Relaxed structures: P6/mmm AlB2(10-11) on Fm-3m Cu(110)

3 cells of AlB2(10-11) on 4 of Cu(110), with [2-1-1-3] along [1-1-2]; the film is strained by −1.1% and −2.5% in the plane and +1.3% along its normal. The learned potential PET-MAD placed the film on the substrate, for up to three pairs of terminations. DFT then relaxed up to 6 Å on each side of the interface, with the rest of the substrate held and the rest of the film rigid, and the same atoms of each slab alone.

The interface (18 Al, 36 B and 40 Cu atoms), relaxed in r2SCAN+rVV10:
94
Lattice="2.5239 3.5694 0 -7.5718 3.5694 0 0 0 38.4" pbc="T T F"
Cu -3.782 1.783 7.473
Cu -1.258 1.783 7.473
Cu -6.306 5.352 7.473
Cu -3.782 5.352 7.473
Cu -7.568 3.568 8.608
Cu -5.044 3.568 8.608
Cu -2.52 3.568 8.608
Cu 0.004 3.568 8.608
Cu -3.781 1.785 9.905
Cu -1.257 1.785 9.905
Cu -6.305 5.354 9.905
Cu -3.781 5.354 9.905
Cu -7.57 3.569 11.14
Cu -5.046 3.569 11.14
Cu -2.523 3.569 11.14
Cu 0.001 3.569 11.14
Cu -3.786 1.785 12.379
Cu -1.262 1.785 12.379
Cu 1.262 1.785 12.379
Cu -3.786 5.354 12.379
Cu -0.001 0.008 13.63
Cu -5.048 3.562 13.642
Cu 0.001 3.584 13.63
Cu -2.522 3.586 13.67
Cu -3.772 1.807 14.926
Cu -1.257 1.807 14.878
Cu 1.262 1.801 14.864
Cu -3.8 5.354 14.888
Cu 0.005 0.035 16.115
Cu -5.058 3.549 16.137
Cu -0.007 3.597 16.12
Cu -2.516 3.619 16.212
Cu -6.272 5.391 17.338
Cu -1.319 1.838 17.38
Cu -3.798 5.317 17.406
Cu -3.771 1.86 17.531
Cu 0.001 0.113 18.514
Cu 0.036 3.504 18.521
Cu -5.163 3.568 18.616
Cu -2.515 3.694 18.825
Al -2.752 1.552 20.265
B -0.812 2.849 20.312
Al 1.48 2.602 20.395
B -6.614 3.996 20.37
B -2.455 5.28 20.419
Al -4.322 3.914 20.762
B -0.383 1.344 20.966
B -2.043 3.749 21.037
B -3.72 6.112 21.138
B -1.26 0.723 22.352
B -2.922 3.119 22.422
B -4.625 5.487 22.458
Al -0.618 2.962 22.611
Al -6.549 4.154 22.662
Al -2.275 5.34 22.703
B -2.533 1.603 23.079
B 1.652 2.792 23.089
B -4.21 3.991 23.131
B 0.777 2.177 24.454
B -5.104 3.361 24.463
B -0.886 4.557 24.458
Al -1.115 0.838 24.752
Al -2.779 3.212 24.775
Al -4.484 5.595 24.785
B -0.498 3.051 25.141
B -6.387 4.241 25.141
B -2.181 5.431 25.141
B -1.359 2.44 26.506
B -7.248 3.63 26.506
B -3.042 4.82 26.506
Al 0.947 2.288 26.853
Al -4.942 3.477 26.853
Al -0.735 4.667 26.853
B -0.956 0.941 27.199
B -2.638 3.32 27.199
B -4.321 5.7 27.199
B -3.524 2.689 28.547
B 0.682 3.879 28.547
B -5.207 5.069 28.547
Al -1.207 2.548 28.878
Al -7.096 3.737 28.878
Al -2.89 4.927 28.878
B 1.073 2.372 29.204
B -4.816 3.562 29.204
B -0.61 4.752 29.204
B 0.2 1.756 30.589
B -5.689 2.946 30.589
B -1.482 4.136 30.589
Al -3.337 2.836 30.995
Al 0.87 4.025 30.995
Al -5.019 5.215 30.995
B -1.135 2.6 31.127
B -7.024 3.789 31.127
B -2.818 4.979 31.127

The strained slab of P6/mmm AlB2(10-11) alone (18 Al and 36 B atoms), relaxed in r2SCAN+rVV10:
54
Lattice="2.5239 3.5694 0 -7.5718 3.5694 0 0 0 24" pbc="T T F"
Al -2.717 1.539 6.619
Al 1.489 2.729 6.619
B -0.714 2.953 6.638
Al -4.4 3.918 6.619
B -6.604 4.143 6.638
B -2.397 5.333 6.638
B -0.353 1.423 7.214
B -2.036 3.803 7.214
B -3.718 6.183 7.214
B -1.26 0.787 8.58
B -2.943 3.167 8.58
B -4.626 5.546 8.58
Al -0.631 3.015 8.86
Al -6.521 4.205 8.86
Al -2.314 5.395 8.86
B -2.536 1.667 9.268
B 1.67 2.857 9.268
B -4.219 4.047 9.268
B 0.79 2.228 10.626
B -5.1 3.418 10.626
B -0.893 4.608 10.626
Al -1.108 0.89 10.932
Al -2.791 3.269 10.932
Al -4.474 5.649 10.932
B -0.492 3.105 11.312
B -6.381 4.295 11.312
B -2.174 5.484 11.312
B -1.352 2.494 12.676
B -7.242 3.684 12.676
B -3.035 4.874 12.676
Al 0.954 2.341 13.023
Al -4.935 3.531 13.023
Al -0.729 4.721 13.023
B -0.949 0.995 13.369
B -2.632 3.374 13.369
B -4.314 5.754 13.369
B -3.517 2.743 14.718
B 0.689 3.933 14.718
B -5.2 5.123 14.718
Al -1.2 2.602 15.049
Al -7.09 3.791 15.049
Al -2.883 4.981 15.049
B 1.08 2.426 15.375
B -4.81 3.616 15.375
B -0.603 4.806 15.375
B 0.207 1.81 16.76
B -5.682 3 16.76
B -1.476 4.19 16.76
Al -3.33 2.889 17.165
Al 0.876 4.079 17.165
Al -5.013 5.269 17.165
B -1.128 2.654 17.298
B -7.018 3.843 17.298
B -2.811 5.033 17.298
